Relaxed structures from a DFT study of Zr on Al's site paired with one Al vacancy in Al3Zr (I4/mmm)

They can include metastable forms and reference structures, such as a clean host or a free molecule. Learned potentials proposed many of the starting structures, and made any amorphous part.

A periodic cell (Al148Zr51), relaxed in r2SCAN:
199
Lattice="-10.004 10.004 -8.6122 -10.004 10.004 8.6122 10.004 10.004 -8.6122" pbc="T T T"
Zr -0.066 20.008 -15.173
Al -2.017 17.992 -15.062
Al -2.013 15.998 -12.922
Al 2.001 16.037 -12.946
Al -4.011 18.006 -12.915
Al -0.054 17.97 -12.926
Al -2 20.008 -12.912
Al -4.011 22.011 -12.915
Al -4.011 15.998 -10.772
Al -0.016 15.994 -10.794
Al -4.008 20.008 -10.785
Al -0.008 20.008 -10.771
Zr -2.005 13.998 -10.656
Zr 2 14.003 -10.662
Zr 6.006 13.998 -10.656
Zr -6.005 18.008 -10.656
Zr -6.005 22.009 -10.656
Zr -6.01 14.002 -10.65
Zr -2.025 17.996 -10.641
Zr 2.001 17.973 -10.634
Zr -2.025 22.02 -10.641
Zr -6.01 26.015 -10.65
Al -4.033 10.004 -8.608
Al 0 10.004 -8.614
Al 4 10.004 -8.614
Al 8.034 10.004 -8.608
Al -9.954 11.969 -8.616
Al -6.053 11.969 -8.616
Al -1.997 12.002 -8.61
Al 2 12.005 -8.614
Al 5.998 12.002 -8.61
Al -8.004 14.029 -8.616
Al -4.01 13.99 -8.614
Al 0 14.001 -8.617
Al 4.001 14.001 -8.617
Al -5.994 16.011 -8.614
Al -2.013 16 -8.613
Al 2.001 16.009 -8.616
Al -8.004 18.007 -8.613
Al -4.01 18.003 -8.611
Al -0.009 18.01 -8.61
Al -10.001 20.008 -8.612
Al -6.006 20.008 -8.612
Al -2.012 20.008 -8.61
Al -8.004 22.01 -8.613
Al -4.01 22.013 -8.611
Al -5.994 24.005 -8.614
Al -8.004 25.987 -8.616
Al -9.954 28.047 -8.616
Zr -5.937 10.004 -6.56
Zr -1.994 10.004 -6.565
Zr 2.001 10.004 -6.568
Zr 5.995 10.004 -6.565
Zr -10.011 14.022 -6.588
Zr -5.997 14.022 -6.588
Zr -1.992 14.009 -6.57
Zr 2 14.006 -6.572
Zr 5.993 14.009 -6.57
Zr -10.005 18.01 -6.568
Zr -6.002 18.01 -6.568
Zr -2 18.009 -6.574
Zr -10.005 22.006 -6.568
Zr -6.002 22.006 -6.568
Zr -10.011 25.994 -6.588
Zr -5.997 25.994 -6.588
Al -8.004 8.022 -6.492
Al -3.986 7.988 -6.45
Al -12.021 12.02 -6.45
Al -8.004 11.986 -6.492
Al -3.986 12.02 -6.45
Al -12.008 16.009 -6.456
Al -3.999 16.009 -6.456
Al -12.008 24.008 -6.456
Al 0.003 8.003 -6.443
Al 3.997 8.003 -6.443
Al 0.004 12.005 -6.443
Al 3.997 12.005 -6.443
Al -8.004 16.013 -6.45
Al 0.003 16.01 -6.435
Al -12.005 20.008 -6.436
Al -8.004 20.008 -6.445
Al -4.002 20.008 -6.436
Al -8.004 24.004 -6.45
Al -3.99 5.994 -4.31
Al 0.005 6 -4.302
Al 3.996 6 -4.302
Al -5.949 7.966 -4.314
Al -1.992 8.002 -4.302
Al 2.001 8.003 -4.303
Zr -8.004 10.004 -4.336
Al -4.003 10.004 -4.3
Al 0.003 10.004 -4.303
Al 3.998 10.004 -4.303
Al -10.058 12.043 -4.314
Al -5.949 12.042 -4.314
Al -1.992 12.007 -4.302
Al 2 12.005 -4.303
Al -12.017 14.014 -4.31
Al -8.003 13.976 -4.334
Al -3.99 14.014 -4.31
Al 0.005 14.009 -4.302
Al 3.996 14.009 -4.302
Al -14.012 16.015 -4.304
Al -10.005 16.008 -4.313
Al -6.002 16.008 -4.313
Al -1.995 16.015 -4.304
Al 2.001 16.017 -4.3
Al -12.005 18.011 -4.308
Al -8.004 18.004 -4.312
Al -4.002 18.011 -4.309
Al 0.003 18.018 -4.296
Al -14.007 20.008 -4.298
Al -10.002 20.008 -4.309
Al -6.005 20.008 -4.309
Al -2 20.008 -4.298
Al -12.005 22.006 -4.308
Al -8.004 22.012 -4.312
Al -4.002 22.006 -4.308
Al -14.012 24.001 -4.304
Al -10.005 24.008 -4.313
Al -6.002 24.008 -4.313
Al -5.987 5.99 -2.182
Al -1.992 5.995 -2.16
Al 2.001 6.005 -2.169
Al -5.995 10.004 -2.159
Al -1.995 10.004 -2.172
Al 2.001 10.004 -2.169
Al -14.015 14.014 -2.16
Al -10.02 14.018 -2.182
Al -5.987 14.018 -2.182
Al -1.992 14.014 -2.16
Al 2.001 14.004 -2.169
Al -14.014 18.013 -2.161
Al -10.006 18.011 -2.171
Al -6.001 18.011 -2.171
Al -1.994 18.013 -2.162
Al -14.014 22.003 -2.161
Al -10.006 22.005 -2.171
Al -6.001 22.005 -2.171
Zr -8.004 16.009 -2.05
Zr -15.997 20.008 -2.057
Zr -0.01 20.008 -2.057
Zr 0.007 3.998 -2.038
Zr -3.978 7.992 -2.029
Zr 0.002 8.004 -2.044
Zr -8.004 12.039 -2.022
Zr -3.978 12.017 -2.029
Zr 0.002 12.005 -2.044
Zr -12.009 16.014 -2.044
Zr -3.998 16.014 -2.044
Zr 0.007 16.011 -2.038
Zr -12.011 20.008 -2.04
Zr -8.004 20.008 -2.047
Zr -3.996 20.008 -2.04
Al -1.993 3.986 -0.001
Al -3.99 5.996 -0.001
Al -0.009 6.007 -0.001
Al -5.994 8.006 0.002
Al -1.994 7.999 0.001
Al -8.004 10.004 0.011
Al -3.991 10.004 0.002
Al -10.013 12.002 0.002
Al -5.994 12.003 0.002
Al -1.993 12.009 0.001
Al -12.017 14.012 -0.001
Al -8.004 14.003 -0.004
Al -3.99 14.012 -0.001
Al -0.009 14.001 -0.001
Al -14.014 16.022 -0.001
Al -10.005 16.012 -0.005
Al -6.003 16.012 -0.005
Al -1.993 16.022 -0.001
Al -16.057 18.043 -0.003
Al -12.001 18.011 0.003
Al -8.004 18.007 -0.002
Al -4.006 18.011 0.002
Zr -8.004 8.004 2.041
Zr -4.003 8.005 2.038
Zr -12.004 12.003 2.038
Zr -8.004 12.005 2.041
Zr -4.003 12.003 2.038
Zr -11.996 16.003 2.042
Zr -8.004 16.006 2.04
Zr -4.011 16.003 2.042
Al -6.006 6.006 2.177
Al -10 10.004 2.179
Al -6.007 10.004 2.179
Al -14.003 14.004 2.156
Al -10.001 14.002 2.177
Al -6.006 14.002 2.178
Al -6.006 8.014 4.316
Al -8.004 10.004 4.331
Al -10.001 11.994 4.316
Al -6.006 11.994 4.316
Al -11.999 13.997 4.309
Al -8.004 13.995 4.312
Al -8.004 8.026 6.475
Al -11.998 11.999 6.451
Al -8.004 11.982 6.475

A periodic cell (Al148Zr51), relaxed in r2SCAN:
199
Lattice="-10.004 10.004 -8.6122 -10.004 10.004 8.6122 10.004 10.004 -8.6122" pbc="T T T"
Zr -0.051 20.008 -15.213
Al -2.015 17.98 -15.057
Al 1.981 18.002 -15.015
Al -2.019 15.969 -12.918
Al 2.006 15.989 -12.926
Al -0.066 17.867 -12.929
Al -3.982 18.01 -12.916
Al -1.903 20.008 -12.883
Al -3.982 22.007 -12.916
Al -3.996 16.002 -10.766
Al -0.016 15.988 -10.756
Al 4.017 15.987 -10.782
Al -3.946 20.008 -10.785
Zr -2.005 13.987 -10.655
Zr 1.999 13.992 -10.664
Zr -5.985 18.015 -10.661
Zr -1.994 17.984 -10.652
Zr -5.984 22.001 -10.661
Zr -6.005 14.003 -10.649
Zr 2.014 17.922 -10.628
Al -8.012 10.004 -8.611
Al -4.017 10.004 -8.595
Al -0.001 10.004 -8.611
Al 4.005 10.004 -8.613
Al -6.015 12.007 -8.6
Al -2.004 12 -8.605
Al 2.006 12.001 -8.612
Al 5.999 12.005 -8.61
Al -8.003 14.02 -8.611
Al -4.003 14.004 -8.608
Al 0 13.992 -8.612
Al 4.001 13.998 -8.617
Al -5.991 16.015 -8.616
Al -2.009 16.003 -8.616
Al 2.013 16 -8.612
Al -7.995 18.013 -8.619
Al -3.985 18.006 -8.621
Al -0.005 18.003 -8.623
Al -5.991 20.008 -8.62
Al -1.96 20.008 -8.639
Al -7.995 22.003 -8.619
Al -3.985 22.011 -8.621
Al -5.992 24.002 -8.616
Al -8.003 25.996 -8.611
Zr -6.007 10.004 -6.559
Zr -2.002 10.004 -6.561
Zr 2.005 10.004 -6.567
Zr 6.014 10.004 -6.563
Zr -10.017 14.044 -6.59
Zr -6.001 14.024 -6.577
Zr -2 14.001 -6.567
Zr 2.003 14 -6.567
Zr -10.003 18.015 -6.573
Zr -5.994 18.013 -6.575
Zr -1.994 18.008 -6.567
Zr -10.003 22.001 -6.573
Zr -5.994 22.003 -6.575
Zr -10.017 25.972 -6.59
Zr -6.001 25.993 -6.577
Al -12.012 16.021 -6.454
Al -3.996 16.01 -6.454
Al 0.003 16.007 -6.46
Al -12.005 20.008 -6.451
Al -7.998 20.008 -6.452
Al -3.989 20.008 -6.467
Al -12.012 23.995 -6.454
Al -4.008 7.999 -6.421
Al 0.002 8.007 -6.441
Al 4.007 8.005 -6.44
Al -12.019 12.033 -6.445
Al -8.024 12.01 -6.402
Al -4.008 12.009 -6.421
Al 0.002 12.002 -6.441
Al 4.007 12.003 -6.44
Al -8 16.021 -6.45
Al -8 23.995 -6.45
Al -4.008 6.005 -4.305
Al 0.004 6.006 -4.306
Al 4.006 6.006 -4.304
Al -6.017 8.006 -4.29
Al -1.997 8.007 -4.299
Al 2.008 8.008 -4.305
Al -4.008 10.004 -4.282
Al 0.004 10.004 -4.3
Al 4.021 10.004 -4.306
Al -6.017 12.003 -4.29
Al -1.997 12.002 -4.299
Al 2.009 12 -4.305
Al -10.07 12.146 -4.317
Al -12.023 14.043 -4.306
Al -7.998 14.023 -4.314
Al -4.008 14.004 -4.305
Al 0.004 14.002 -4.306
Al 4.006 14.002 -4.304
Al -14.017 16.021 -4.306
Al -10.007 16.025 -4.309
Al -5.999 16.021 -4.313
Al -1.999 16.006 -4.31
Al 2.001 16.003 -4.312
Al -12.008 18.018 -4.308
Al -8 18.012 -4.312
Al -3.997 18.011 -4.313
Al 0.003 18.002 -4.309
Al -14.014 20.008 -4.306
Al -10.004 20.008 -4.309
Al -5.996 20.008 -4.312
Al -1.999 20.008 -4.304
Al -12.008 21.999 -4.308
Al -8 22.005 -4.311
Al -3.997 22.005 -4.313
Al -14.017 23.996 -4.306
Al -10.007 23.992 -4.309
Al -5.999 23.995 -4.313
Zr -8.219 10.004 -4.174
Al -1.998 6.004 -2.17
Al 2.008 6.009 -2.171
Al -6.044 10.004 -2.162
Al -1.996 10.004 -2.166
Al 2.012 10.004 -2.172
Al -14 14.011 -2.154
Al -5.987 14.025 -2.17
Al -1.998 14.005 -2.17
Al 2.008 14 -2.171
Al -14.014 18.014 -2.163
Al -10.006 18.016 -2.171
Al -5.999 18.014 -2.17
Al -1.996 18.008 -2.175
Al 1.998 18.008 -2.173
Al -14.014 22.003 -2.163
Al -10.006 22 -2.171
Al -5.999 22.003 -2.17
Al -10.02 14.025 -2.144
Zr -8.005 16.021 -2.051
Zr -3.997 3.996 -2.045
Zr 0.004 4.006 -2.04
Zr -3.992 8 -2.034
Zr 0.007 8.006 -2.049
Zr -11.998 12.029 -2.04
Zr -3.992 12.008 -2.034
Zr 0.007 12.003 -2.049
Zr -7.99 12.09 -2.016
Zr -16.009 16.009 -2.037
Zr -12.009 16.026 -2.043
Zr -3.997 16.012 -2.045
Zr 0.004 16.002 -2.04
Zr -16.015 20.008 -2.04
Zr -12.012 20.008 -2.04
Zr -8.001 20.008 -2.047
Zr -3.998 20.008 -2.044
Al -8.044 10.004 -0.061
Al 0.002 2.015 -0.006
Al -2.006 4.016 -0.005
Al -4.002 6.005 -0.003
Al -0.004 6.018 -0.008
Al -6.002 8.008 0.001
Al -1.998 8.003 -0.004
Al -3.996 10.004 -0.002
Al 0.003 10.004 -0.005
Al -10.009 12.009 -0.011
Al -6.002 12 0.001
Al -1.998 12.006 -0.004
Al -12.013 14.01 -0.004
Al -7.99 14.012 0
Al -4.002 14.004 -0.003
Al -0.004 13.991 -0.008
Al -14.006 16.008 0.004
Al -10.004 16.02 0.001
Al -6.003 16.014 -0.005
Al -2.006 15.993 -0.005
Al -16.019 18.006 0.012
Al -12.008 18.012 0.007
Al -7.998 18.011 0
Al -4.005 18.008 0.002
Al 0.002 17.993 -0.005
Al -1.998 20.008 -0.007
Zr -4.01 4.013 2.04
Zr -8.009 8.01 2.037
Zr -4.007 8.01 2.039
Zr -11.998 12.004 2.045
Zr -8.009 11.998 2.037
Zr -4.007 11.999 2.039
Zr -12.004 16.011 2.045
Zr -8.002 16.013 2.045
Zr -4.01 15.995 2.04
Al -6.009 6.007 2.162
Al -10.006 10.004 2.183
Al -6.009 10.004 2.152
Al -14.001 14.003 2.158
Al -10.001 14.005 2.152
Al -6.008 14.002 2.162
Al -6.011 8.008 4.302
Al -8.007 10.004 4.305
Al -10.001 12.01 4.304
Al -6.011 12 4.302
Al -12.003 14.007 4.302
Al -8.003 14.009 4.3
Al -12 12.004 6.437
Al -8.006 12.005 6.439
Zr -10.001 10.004 6.567

A periodic cell (Al148Zr51), relaxed in r2SCAN:
199
Lattice="-10.004 10.004 -8.6122 -10.004 10.004 8.6122 10.004 10.004 -8.6122" pbc="T T T"
Zr -0.036 20.009 -15.203
Al -2.015 17.992 -15.05
Al 1.999 18.001 -15.076
Al -2.011 15.998 -12.918
Al 2 16.019 -12.934
Al -4.008 18.009 -12.915
Al -0.046 17.962 -12.919
Al -1.983 20.011 -12.897
Al -4.009 22.012 -12.911
Al -4.008 16.004 -10.776
Al -0.017 15.994 -10.787
Al -4.011 20.008 -10.767
Zr -6.006 14.005 -10.65
Zr -2.005 13.999 -10.658
Zr 2 14.004 -10.664
Zr 6.005 14 -10.652
Zr -6.007 18.006 -10.657
Zr -6.004 22.014 -10.658
Zr -6.004 26.008 -10.654
Zr -2.018 18.001 -10.643
Zr 1.994 17.973 -10.634
Zr -2.04 22.002 -10.64
Al -4.005 10.003 -8.611
Al 8.005 10.005 -8.607
Al -6.006 12.012 -8.614
Al -1.997 12.002 -8.612
Al 2.001 12.003 -8.615
Al 5.997 12.004 -8.607
Al -8.004 14.019 -8.612
Al -3.998 14.012 -8.615
Al 0 14 -8.618
Al 3.999 14.001 -8.617
Al -5.997 16.014 -8.612
Al -2.007 16.006 -8.614
Al 2 16.012 -8.616
Al -8.004 18.01 -8.61
Al -4.007 18.003 -8.612
Al -0.009 18.011 -8.608
Al -6.005 20.01 -8.613
Al -2.018 20.013 -8.611
Al -8.003 22.007 -8.615
Al -4.004 22.01 -8.615
Al -5.999 24.004 -8.616
Al -8.003 26 -8.617
Zr -5.968 10.006 -6.588
Zr -1.999 10.003 -6.565
Zr 2 10.003 -6.569
Zr 5.999 10.004 -6.564
Zr -10.015 14.03 -6.576
Zr -5.989 14.029 -6.584
Zr -1.994 14.01 -6.572
Zr 1.999 14.006 -6.572
Zr 5.993 14.009 -6.569
Zr -10.005 18.012 -6.568
Zr -6.002 18.012 -6.569
Zr -1.999 18.011 -6.572
Zr -10.005 22.008 -6.569
Zr -6.003 22.008 -6.569
Zr -10.015 25.989 -6.584
Zr -5.993 25.99 -6.584
Al 0.002 7.998 -6.458
Al 3.997 8.002 -6.451
Al -4.004 20.01 -6.452
Al -12.01 24.004 -6.454
Al -8.004 24.004 -6.452
Al -3.987 7.987 -6.447
Al -12.017 12.024 -6.417
Al -8.007 12.021 -6.446
Al -3.988 12.021 -6.438
Al 0.002 12.004 -6.447
Al 3.998 12.004 -6.44
Al -12.009 16.011 -6.426
Al -8.005 16.014 -6.427
Al -3.998 16.014 -6.448
Al 0.002 16.009 -6.444
Al -12.004 20.008 -6.44
Al -8.004 20.008 -6.441
Al -3.991 5.993 -4.309
Al 0.003 6.007 -4.303
Al 3.996 6.005 -4.308
Al -5.955 7.958 -4.303
Al -1.996 8.002 -4.306
Al 2 8.003 -4.31
Zr -8.004 10.009 -4.298
Al -4.017 10.006 -4.289
Al -0.002 10.003 -4.308
Al 4.003 10.005 -4.304
Al -1.995 12.006 -4.304
Al 2 12.003 -4.306
Al -10.058 12.07 -4.276
Al -5.957 12.059 -4.304
Al -11.998 14.012 -4.271
Al -8.013 13.997 -4.294
Al -3.992 14.017 -4.308
Al 0.003 14.005 -4.304
Al 3.998 14.005 -4.305
Al -14.009 16.008 -4.3
Al -10.005 15.994 -4.275
Al -6 16.012 -4.306
Al -1.996 16.012 -4.306
Al 2 16.007 -4.309
Al -12 18.009 -4.302
Al -8.007 18.004 -4.304
Al -4.004 18.012 -4.307
Al 0.002 18.012 -4.309
Al -14.006 20.007 -4.302
Al -10.003 20.006 -4.306
Al -6.005 20.008 -4.306
Al -2.001 20.011 -4.305
Al -12.004 22.005 -4.307
Al -8.005 22.01 -4.308
Al -4.002 22.006 -4.311
Al -14.012 24.005 -4.309
Al -10.006 24.004 -4.308
Al -6.002 24.004 -4.312
Al -5.987 5.991 -2.173
Al -1.995 5.998 -2.159
Al 1.998 6.004 -2.168
Al -1.996 10.005 -2.163
Al 2 10.004 -2.17
Al -13.982 14.01 -2.156
Al -6.014 14.021 -2.17
Al -1.996 14.011 -2.163
Al 2.001 14.004 -2.171
Al -14.007 18.008 -2.163
Al -10.004 17.975 -2.164
Al -6.003 18.011 -2.161
Al -2 18.011 -2.172
Al -14.007 22.006 -2.173
Al -10.005 22.004 -2.172
Al -6.003 22.006 -2.17
Al -10.014 10.038 -2.132
Al -5.997 10.008 -2.131
Zr 0.002 4.001 -2.035
Zr -3.981 7.994 -2.03
Zr 0.001 8.004 -2.042
Zr -7.996 12.033 -2.024
Zr -3.983 12.021 -2.033
Zr 0.001 12.005 -2.048
Zr -12.022 16.022 -2.04
Zr -7.985 16.02 -2.049
Zr -4 16.009 -2.045
Zr 0.003 16.009 -2.043
Zr -16.009 20.01 -2.047
Zr -12.001 20.005 -2.044
Zr -8.008 20.005 -2.047
Zr -4 20.011 -2.042
Al 0.002 2.01 0
Al -2.005 4.009 0.004
Al -3.997 6.002 0.003
Al -0.007 6.01 0.002
Al -5.998 8.01 0.004
Al -1.997 7.999 0.005
Al -8.003 10.012 0.007
Al -3.993 10.007 0.003
Al 0 10.006 -0.001
Al -10.016 12.023 -0.023
Al -6.003 11.997 -0.002
Al -1.997 12.011 -0.001
Al -11.984 14.006 -0.028
Al -8.021 14.005 -0.025
Al -3.997 14.009 -0.002
Al -0.007 14 -0.004
Al -13.997 16.005 -0.006
Al -10 15.978 -0.035
Al -6.008 16.016 -0.008
Al -2.005 16.002 -0.003
Al -16.01 18 -0.005
Al -12.003 18 -0.003
Al -8.001 18.001 -0.006
Al -4.007 18.008 0.002
Al 0.003 18 -0.005
Al -18.007 20.009 -0.012
Al -10.004 20.009 -0.003
Al -6.005 20.007 -0.001
Zr -8.005 8.005 2.046
Zr -4.006 8.009 2.04
Zr -12.002 12.006 2.042
Zr -8.008 12.009 2.047
Zr -4.005 12.003 2.04
Zr -11.994 15.999 2.041
Zr -8.007 16.003 2.042
Zr -4.008 16.003 2.042
Al -13.998 14.001 2.146
Al -6.005 6.005 2.175
Al -10.004 10.009 2.16
Al -6.007 10.006 2.167
Al -10.002 14.005 2.194
Al -6.01 14.005 2.154
Al -6.004 8.005 4.306
Al -8.004 10.006 4.302
Al -10.003 12.001 4.308
Al -6.006 12.003 4.302
Al -12.003 14.002 4.309
Al -8.001 14.005 4.304
Al -8.003 8.006 6.434
Al -12.002 12.005 6.443
Al -8.005 12.006 6.436
Zr -10.004 10.005 6.568

A periodic cell (Al148Zr51), relaxed in r2SCAN:
199
Lattice="-10.004 10.004 -8.6122 -10.004 10.004 8.6122 10.004 10.004 -8.6122" pbc="T T T"
Zr -0.058 19.939 -15.32
Al -2.025 17.976 -15.06
Al -1.999 16.006 -12.921
Al 1.991 15.997 -12.923
Al -3.967 18.029 -12.92
Al -0.011 17.99 -12.935
Al -1.856 20.054 -12.927
Al -3.955 21.996 -12.917
Al -3.997 16.009 -10.777
Al -0.007 16.005 -10.789
Al -3.986 20.008 -10.793
Zr -6.002 14.005 -10.655
Zr -1.999 14.002 -10.656
Zr 1.998 14.003 -10.658
Zr -5.996 18.008 -10.658
Zr 1.97 18.023 -10.652
Zr -5.992 22.004 -10.657
Zr -6.002 26.007 -10.655
Zr -2.01 17.995 -10.636
Al -4.008 10.003 -8.604
Al 0 10.002 -8.611
Al -5.995 12.007 -8.631
Al -1.998 12.003 -8.611
Al 2.002 12.005 -8.613
Al 6.003 12.005 -8.617
Al -8.009 14.02 -8.631
Al -3.999 14.01 -8.612
Al 0.001 14.002 -8.613
Al 4.001 14.008 -8.615
Al -5.997 16.006 -8.612
Al -2.005 16.004 -8.612
Al 2.001 16.013 -8.62
Al -8.001 18.003 -8.612
Al -4.002 18.001 -8.612
Al -0.003 17.999 -8.593
Al -10.001 20.004 -8.611
Al -5.999 20.005 -8.612
Al -2.016 20.013 -8.593
Al -8 22.005 -8.613
Al -4.006 22.013 -8.605
Al -6.001 24.009 -8.61
Al -8 26.003 -8.613
Al -8.028 12.009 -6.675
Zr -6.018 10.035 -6.572
Zr -1.999 10.006 -6.566
Zr 2.005 10.004 -6.568
Zr 6.013 10.006 -6.577
Zr -10.004 14.005 -6.588
Zr -5.991 14.015 -6.588
Zr -1.997 14.003 -6.568
Zr 2.004 14.004 -6.571
Zr 6.004 13.999 -6.576
Zr -10 17.996 -6.567
Zr -6.004 18.001 -6.566
Zr -2.001 18.006 -6.569
Zr -10.001 22.001 -6.567
Zr -6.002 22.007 -6.568
Zr -10.007 25.997 -6.586
Zr -6.017 26.022 -6.568
Al -8.004 24.006 -6.451
Al -4.019 8.018 -6.43
Al -0.001 8.007 -6.444
Al 4.009 8.008 -6.443
Al -11.977 11.994 -6.403
Al -4 12.011 -6.436
Al 0.004 12.004 -6.446
Al 4.009 12.002 -6.446
Al -12.003 15.997 -6.447
Al -8.003 15.99 -6.43
Al -4.004 16.002 -6.447
Al 0.002 16.001 -6.435
Al -11.998 19.999 -6.449
Al -8.002 20 -6.446
Al -4.008 20.005 -6.429
Al -12.002 24.004 -6.449
Al -8.03 8.044 -6.346
Al -4.034 6.034 -4.306
Al -0.005 6.012 -4.304
Al 4.011 6.013 -4.304
Al -2.005 8.011 -4.301
Al 2.007 8.009 -4.306
Al -6.099 8.1 -4.306
Al -3.993 10.014 -4.301
Al 0.003 10.004 -4.305
Al 4.017 10.008 -4.311
Zr -8.52 10.521 -4.306
Al -5.986 12.015 -4.289
Al -1.994 12.004 -4.301
Al 2.01 12.001 -4.307
Al -8.05 13.86 -4.298
Al -11.972 13.972 -4.306
Al -4.002 14.003 -4.303
Al 0.006 13.999 -4.305
Al 4.013 13.996 -4.308
Al -13.983 15.983 -4.306
Al -9.991 15.959 -4.307
Al -6.025 15.972 -4.304
Al -2 16.003 -4.307
Al 2.009 15.997 -4.311
Al -11.996 17.996 -4.304
Al -8.007 17.991 -4.3
Al -4.013 17.997 -4.308
Al -0.001 18.002 -4.313
Al -13.997 19.999 -4.301
Al -10.001 19.998 -4.305
Al -6.008 20.001 -4.305
Al -2.006 20.003 -4.309
Al -11.999 22.003 -4.307
Al -8.003 22.005 -4.307
Al -4.012 22.013 -4.307
Al -14.003 24.008 -4.305
Al -10.004 24.002 -4.311
Al -6.011 24.013 -4.311
Al -6.044 10.03 -2.265
Al -6.018 6.019 -2.181
Al -2.011 6.014 -2.17
Al 2.003 6.009 -2.183
Al -1.998 10.004 -2.161
Al 2.008 10.002 -2.166
Al -13.997 14.003 -2.164
Al -9.994 13.977 -2.208
Al -5.972 14.029 -2.164
Al -1.996 14.002 -2.163
Al 2.009 13.999 -2.163
Al -14.001 17.998 -2.166
Al -10.002 17.999 -2.166
Al -6.008 17.999 -2.168
Al -2.003 18.003 -2.187
Al 2.003 18.001 -2.199
Al -14.001 22.006 -2.177
Al -10.003 22.005 -2.166
Al -6.007 22.01 -2.168
Al -2.011 22.011 -2.193
Zr -0.008 4.01 -2.053
Zr -16.001 20.002 -2.054
Zr -4.011 20.006 -2.052
Zr -0.006 20.003 -2.062
Zr -4.01 4.01 -2.048
Zr -4.014 8.018 -2.044
Zr 0.001 8.003 -2.044
Zr -12.005 12.005 -2.024
Zr -3.989 12.007 -2.026
Zr 0.007 12.002 -2.045
Zr -11.999 16.004 -2.035
Zr -8.006 15.995 -2.034
Zr -3.993 16.011 -2.046
Zr 0.004 15.998 -2.048
Zr -12.004 20.005 -2.041
Zr -8.004 20.004 -2.044
Al -10.009 10.029 -1.937
Zr -7.935 12.062 -1.904
Al -18.005 19.993 -0.05
Al -0.023 2.006 -0.044
Al -2.004 4.007 -0.004
Al -4.005 6.005 -0.003
Al -0.005 6.006 -0.006
Al -6.008 8.009 -0.005
Al -2.001 8.001 -0.001
Al -3.995 10.001 0.001
Al -10.009 12.028 0.044
Al -5.972 12.007 0.039
Al -1.991 12.004 0.003
Al -12.011 14.009 0.005
Al -7.995 14.027 0.042
Al -3.987 14.008 0.005
Al 0 13.995 -0.003
Al -14.009 16.009 0.003
Al -10.004 16.006 0.006
Al -5.998 16.015 0.002
Al -2.004 15.991 -0.004
Al -16.013 18.012 0.005
Al -12.008 18.007 0.004
Al -8 18.009 0.003
Al -4.011 18.003 -0.002
Al -0.002 17.977 -0.039
Al -6.004 20.004 -0.002
Al -2.022 19.999 -0.042
Al -7.989 10.001 0.05
Zr -3.999 8.002 2.043
Zr -3.994 12.001 2.049
Zr -12.013 16.014 2.048
Zr -4.007 15.997 2.047
Zr -7.997 7.997 2.054
Zr -12.014 12.012 2.054
Zr -7.998 12.011 2.063
Zr -8.001 16.016 2.052
Al -5.994 5.997 2.166
Al -10.002 10.007 2.177
Al -5.997 10.001 2.199
Al -14.017 14.015 2.171
Al -10.007 14.016 2.193
Al -5.999 14.008 2.187
Al -5.992 7.992 4.306
Al -8.001 10.002 4.306
Al -10.007 12.007 4.306
Al -5.998 12.005 4.313
Al -12.021 14.022 4.306
Al -7.998 14.01 4.309
Al -8.006 12.003 6.436
